Relaxed structures: F-43m BP(110) on F-43m GaAs(110)

3 cells of BP(110) on 2 of GaAs(110), with [1-1-2] along [001]; the film is strained by +1.9% and +1.9% in the plane and −0.4% along its normal. The learned potential PET-MAD placed the film on the substrate, for up to three pairs of terminations. DFT then relaxed up to 6 Å on each side of the interface, with the rest of the substrate held and the rest of the film rigid, and the same atoms of each slab alone.

The strained slab of F-43m BP(110) alone (42 B and 42 P atoms), relaxed in r2SCAN+rVV10:
84
Lattice="0 5.6497 0 -7.9899 0 0 0 0 34.56" pbc="T T F"
P -7.234 0.28 6.824
P -1.907 2.164 6.824
P -4.57 4.048 6.825
B -5.363 0.103 7.279
B -0.035 1.986 7.279
B -2.699 3.87 7.277
B -2.562 1.236 8.505
P -4.531 1.278 8.505
B -5.225 3.12 8.506
P -7.194 3.161 8.505
B -7.889 5.004 8.505
P -1.868 5.043 8.505
P -7.219 0.301 10.1
B -5.229 0.29 10.111
B -7.893 2.173 10.11
P -1.892 2.184 10.1
P -4.556 4.068 10.101
B -2.566 4.056 10.111
P -4.553 1.245 11.7
B -2.56 1.238 11.7
P -7.217 3.128 11.699
B -5.224 3.121 11.7
B -7.887 5.005 11.7
P -1.89 5.011 11.7
P -7.218 0.3 13.295
B -5.226 0.293 13.295
B -7.889 2.176 13.295
P -1.892 2.183 13.295
P -4.555 4.067 13.295
B -2.563 4.06 13.295
P -4.555 1.242 14.889
B -2.563 1.235 14.889
P -7.218 3.125 14.889
B -5.226 3.118 14.889
B -7.889 5.001 14.889
P -1.892 5.008 14.889
P -7.218 0.3 16.483
B -5.226 0.293 16.483
B -7.889 2.176 16.483
P -1.892 2.183 16.483
P -4.555 4.067 16.483
B -2.563 4.06 16.483
P -4.555 1.242 18.076
B -2.563 1.235 18.076
P -7.218 3.125 18.076
B -5.226 3.118 18.076
B -7.889 5.001 18.076
P -1.892 5.008 18.076
P -7.218 0.3 19.67
B -5.226 0.293 19.67
B -7.889 2.176 19.67
P -1.892 2.183 19.67
P -4.555 4.067 19.67
B -2.563 4.06 19.67
P -4.555 1.242 21.264
B -2.563 1.235 21.264
P -7.218 3.125 21.264
B -5.226 3.118 21.264
B -7.889 5.001 21.264
P -1.892 5.008 21.264
P -7.218 0.3 22.858
B -5.226 0.293 22.858
B -7.889 2.176 22.858
P -1.892 2.183 22.858
P -4.555 4.067 22.858
B -2.563 4.06 22.858
B -2.566 1.232 24.445
B -5.229 3.115 24.445
B -7.893 4.999 24.445
P -4.558 1.241 24.451
P -7.221 3.124 24.451
P -1.894 5.007 24.451
P -7.196 0.339 26.046
P -1.869 2.222 26.046
P -4.532 4.106 26.046
B -5.225 0.3 26.061
B -7.888 2.184 26.061
B -2.561 4.067 26.061
B -2.695 1.058 27.286
B -5.358 2.941 27.286
B -0.032 4.825 27.286
P -4.567 1.233 27.738
P -7.231 3.116 27.738
P -1.904 4.999 27.738
